Relaxed crystal structures

BaCl2 (Fm-3m), relaxed in PBE:
{"group": "Fm-3m", "cell": {"a": 7.376}, "sites": [["Ba", "4a", 0, 0, 0], ["Cl", "8c", 0.25, 0.25, 0.25]]}

BaI2 (P42/mnm), relaxed in PBE:
{"group": "P4_2/mnm", "cell": {"a": 8.068, "c": 5.31}, "sites": [["Ba", "2a", 0, 0, 0], ["I", "4f", 0.3046, 0.3046, 0]]}

CsBa2I5 (Cmcm), relaxed in PBE:
{"group": "Cmcm", "cell": {"a": 6.744, "b": 17.684, "c": 17.76}, "sites": [["Cs", "4c", 0, 0.2081, 0.25], ["Ba", "8f", 0, 0.1364, 0.5579], ["I", "4c", 0, 0.8118, 0.25], ["I", "8f", 0, 0.0472, 0.1118], ["I", "8f", 0, 0.3087, 0.0502]]}

RbBa2I5 (Cmcm), relaxed in PBE:
{"group": "Cmcm", "cell": {"a": 6.746, "b": 17.399, "c": 17.418}, "sites": [["Rb", "4c", 0, 0.2072, 0.25], ["Ba", "8f", 0, 0.1375, 0.559], ["I", "4c", 0, 0.7966, 0.25], ["I", "8f", 0, 0.0486, 0.1151], ["I", "8f", 0, 0.3087, 0.0556]]}
